Relaxed structures: Fd-3m LiZn(111) on Cm AlGa3N4(010) [wurtzite (11-20)]

7 cells of LiZn(111) on 2 of AlGa3N4(010), with [12-3] along [001]; the film is strained by +4.4% and −3.7% in the plane and +0.4% along its normal. The learned potential PET-MAD placed the film on the substrate, for up to three pairs of terminations. DFT then relaxed up to 6 Å on each side of the interface, with the rest of the substrate held and the rest of the film rigid, and the same atoms of each slab alone.

The strained slab of Fd-3m LiZn(111) alone (56 Li and 56 Zn atoms), relaxed in r2SCAN+rVV10:
112
Lattice="-10.9508 0 0 -5.4764 -10.2742 0 0 0 26.88" pbc="T T F"
Li -12.401 -9.871 6.763
Li -5.364 -8.396 6.761
Li -9.273 -6.93 6.763
Li -13.186 -5.465 6.763
Li -6.144 -3.994 6.762
Li -10.056 -2.525 6.762
Li -3.016 -1.06 6.763
Zn -7.75 -8.92 7.944
Zn -11.661 -7.454 7.944
Zn -4.622 -5.983 7.943
Zn -8.532 -4.515 7.944
Zn -12.442 -3.05 7.944
Zn -5.402 -1.581 7.945
Zn -9.314 -0.111 7.944
Zn -10.137 -9.435 8.471
Zn -14.049 -7.965 8.47
Zn -7.009 -6.498 8.472
Zn -10.919 -5.032 8.47
Zn -3.879 -3.564 8.472
Zn -7.79 -2.094 8.469
Zn -0.75 -0.628 8.47
Li -12.516 -9.963 9.476
Li -5.476 -8.497 9.475
Li -9.387 -7.029 9.476
Li -13.297 -5.56 9.476
Li -6.258 -4.091 9.475
Li -10.168 -2.626 9.475
Li -3.127 -1.158 9.476
Li -7.869 -9.039 10.453
Li -11.78 -7.57 10.454
Li -4.74 -6.103 10.453
Li -8.65 -4.638 10.454
Li -12.561 -3.168 10.454
Li -5.521 -1.7 10.454
Li -9.432 -0.234 10.453
Zn -10.256 -9.562 11.199
Zn -14.167 -8.095 11.198
Zn -7.126 -6.628 11.199
Zn -11.037 -5.159 11.199
Zn -3.998 -3.692 11.199
Zn -7.909 -2.225 11.198
Zn -0.868 -0.756 11.199
Zn -12.646 -10.072 12.122
Zn -5.606 -8.605 12.122
Zn -9.517 -7.137 12.122
Zn -13.428 -5.669 12.122
Zn -6.388 -4.201 12.122
Zn -10.299 -2.734 12.122
Zn -3.259 -1.266 12.122
Li -7.958 -9.097 13.002
Li -11.868 -7.629 13.002
Li -4.828 -6.161 13.002
Li -8.739 -4.693 13.002
Li -12.65 -3.226 13.002
Li -5.61 -1.758 13.002
Li -9.521 -0.29 13.002
Li -10.291 -9.582 13.88
Li -14.202 -8.114 13.88
Li -7.162 -6.646 13.88
Li -11.073 -5.178 13.88
Li -4.033 -3.711 13.88
Li -7.944 -2.243 13.88
Li -0.904 -0.775 13.88
Zn -12.642 -10.073 14.759
Zn -5.602 -8.605 14.759
Zn -9.513 -7.138 14.759
Zn -13.424 -5.67 14.759
Zn -6.384 -4.202 14.759
Zn -10.295 -2.734 14.759
Zn -3.255 -1.267 14.759
Zn -7.991 -9.127 15.665
Zn -11.902 -7.659 15.665
Zn -4.862 -6.192 15.665
Zn -8.772 -4.724 15.665
Zn -12.683 -3.256 15.665
Zn -5.643 -1.788 15.665
Zn -9.554 -0.321 15.665
Li -10.375 -9.646 16.383
Li -14.286 -8.178 16.383
Li -7.246 -6.71 16.383
Li -11.157 -5.242 16.383
Li -4.117 -3.775 16.383
Li -8.028 -2.307 16.383
Li -0.988 -0.839 16.383
Li -12.758 -10.167 17.389
Li -5.718 -8.699 17.389
Li -9.629 -7.231 17.389
Li -13.54 -5.764 17.389
Li -6.5 -4.296 17.389
Li -10.411 -2.828 17.389
Li -3.371 -1.361 17.389
Zn -8.084 -9.205 18.402
Zn -11.995 -7.737 18.402
Zn -4.955 -6.269 18.402
Zn -8.865 -4.801 18.402
Zn -1.825 -3.334 18.402
Zn -5.736 -1.866 18.402
Zn -9.647 -0.398 18.402
Zn -10.478 -9.729 18.879
Zn -14.389 -8.262 18.879
Zn -7.349 -6.794 18.879
Zn -11.26 -5.326 18.879
Zn -4.22 -3.858 18.879
Zn -8.131 -2.391 18.879
Zn -1.091 -0.923 18.879
Li -12.867 -10.251 20.075
Li -5.827 -8.783 20.075
Li -9.738 -7.316 20.075
Li -13.648 -5.848 20.075
Li -6.608 -4.38 20.075
Li -10.519 -2.912 20.075
Li -3.479 -1.445 20.075
